Relaxed point defects in Zr5NbC6 (C2/m)

Each is one defect in a periodic cell, named by the atoms that it adds and removes. Nearby atoms may have rearranged, and its site needn't be the most stable one. Unless it was free, the lattice is the bulk crystal's, which may come from another functional.

Ge in place of one C atom (C29GeNb5Zr25), relaxed in r2SCAN:
60
Lattice="-7.625 0 5.3895 6.6686 4.9514 5.3928 13.3372 19.8057 10.7856" pbc="T T T"
C 0.978 1.609 1.358
Zr -1.01 1.532 2.609
Zr 2.033 3.3 2.617
C -2.89 1.605 4.022
Ge -0.015 3.335 4.022
C 2.915 4.969 4.025
Zr -4.773 1.63 5.378
Zr 3.821 6.617 5.376
Zr -2.018 3.302 5.485
Zr 1.025 5.06 5.497
C 4.77 8.291 6.744
C 7.592 9.924 6.738
C -3.792 3.326 6.762
C -0.991 4.969 6.783
C 1.937 6.6 6.787
Nb 5.645 10.032 7.98
Nb -2.838 4.983 8.11
Zr -0.007 6.615 8.101
Zr 2.869 8.26 8.1
Zr 8.576 11.553 8.089
C -1.922 6.574 9.406
C 0.933 8.286 9.412
C 3.825 9.925 9.419
C 6.651 11.554 9.411
C 9.513 13.238 9.405
Zr -0.951 8.254 10.785
Zr 1.892 9.923 10.769
Zr 4.764 11.558 10.785
Zr 7.619 13.206 10.78
Zr 10.487 14.843 10.763
C 11.444 16.494 12.14
C 2.879 11.533 12.158
C 5.733 13.24 12.165
C 8.55 14.833 12.171
C 14.318 18.19 12.155
Zr 3.809 13.205 13.472
Nb 6.651 14.843 13.491
Zr 9.517 16.517 13.5
Zr 12.396 18.157 13.485
Nb 9.524 19.791 13.516
Nb 15.253 19.797 13.477
C 4.805 14.85 14.802
C 7.602 16.481 14.808
C 10.459 18.193 14.812
C 7.66 19.802 14.811
C 13.377 19.787 14.809
C 16.196 21.416 14.801
Zr 5.728 16.518 16.159
Zr 8.577 18.154 16.188
Zr 5.73 19.796 16.165
Zr 11.434 19.805 16.18
Zr 17.145 23.11 16.166
Zr 14.348 21.356 16.264
C 9.49 19.797 17.547
C 18.062 24.733 17.526
C 12.399 21.411 17.572
C 15.274 23.142 17.571
Zr 10.493 21.434 18.886
Zr 13.338 23.11 18.876
C 11.417 23.142 20.198
